Relaxed structures from a DFT study of the aqueous cleavage of the Si-Ge bond of Si(GeH3)(OH)2-GeH3 (a cluster model of SiGe) by HF2⁻; no further explicit waters

They can include metastable forms and fragments. Learned potentials proposed many of the starting structures.

The reactants' complex (2 F, 2 Ge, 9 H, 2 O and 1 Si atoms, charge -1, singlet), relaxed in B3LYP-D4 in a continuum of water:
16
pbc="F F F"
O 1.406 -0.375 0.912
Si 0.352 0.228 -0.217
O 0.194 -0.811 -1.5
Ge 1.295 2.251 -1.064
Ge -1.797 0.551 0.806
F 0.497 -2.781 1.557
F -0.54 -3.142 -0.448
H 1.154 -1.26 1.28
H -0.13 -1.716 -1.258
H 1.464 3.288 0.066
H 0.374 2.87 -2.137
H 2.68 2.008 -1.703
H -1.715 1.529 2
H -2.381 -0.778 1.338
H -2.819 1.135 -0.195
H -0.034 -2.996 0.563

The products' complex (2 F, 2 Ge, 9 H, 2 O and 1 Si atoms, charge -1, singlet), relaxed in B3LYP-D4 in a continuum of water:
16
pbc="F F F"
O -2.103 0.858 -0.424
Si -1.404 0.049 0.84
O -0.184 0.839 1.483
Ge -0.932 -2.218 0.27
Ge 1.739 1.442 -1.538
F -2.671 -0.02 1.875
F 1.769 -0.081 2.394
H -1.505 1.246 -1.081
H 1.542 -0.057 -1.27
H -0.319 -2.982 1.463
H 0.068 -2.303 -0.902
H -2.213 -2.968 -0.155
H 0.371 2.104 -1.783
H 2.42 2.106 -0.33
H 2.617 1.631 -2.789
H 0.806 0.354 1.945

An intermediate (2 F, 2 Ge, 9 H, 2 O and 1 Si atoms, charge -1, singlet), relaxed in B3LYP-D4 in a continuum of water:
16
pbc="F F F"
O 2.089 -0.124 -0.067
Si 0.433 -0.153 0.287
O 0.044 0.027 -1.488
Ge -0.748 1.883 0.786
Ge -0.672 -2.286 0.417
F 0.792 -0.263 2.029
F 0.712 1.986 -2.719
H 2.638 -0.203 0.728
H 0.301 -0.737 -2.029
H -1.868 1.63 1.829
H -1.433 2.598 -0.406
H 0.185 2.936 1.442
H -0.797 -3.017 -0.947
H -2.125 -2.146 0.943
H 0.021 -3.284 1.382
H 0.429 1.152 -2.189

An intermediate (2 F, 2 Ge, 9 H, 2 O and 1 Si atoms, charge -1, singlet), relaxed in B3LYP-D4 in a continuum of water:
16
pbc="F F F"
O 1.64 0 1.222
Si 0.221 0.714 0.814
O -0.345 -0.067 -0.502
Ge 0.335 3.06 0.447
Ge -0.405 -3.253 -0.576
F -0.809 0.443 2.048
F -1.305 0.888 -2.583
H 2.123 0.307 2.005
H -0.359 -1.123 -0.539
H -1.075 3.626 0.201
H 1.217 3.347 -0.781
H 0.949 3.75 1.679
H -0.68 -4.037 0.783
H 0.871 -4.103 -1.006
H -1.454 -4.068 -1.455
H -0.925 0.517 -1.757
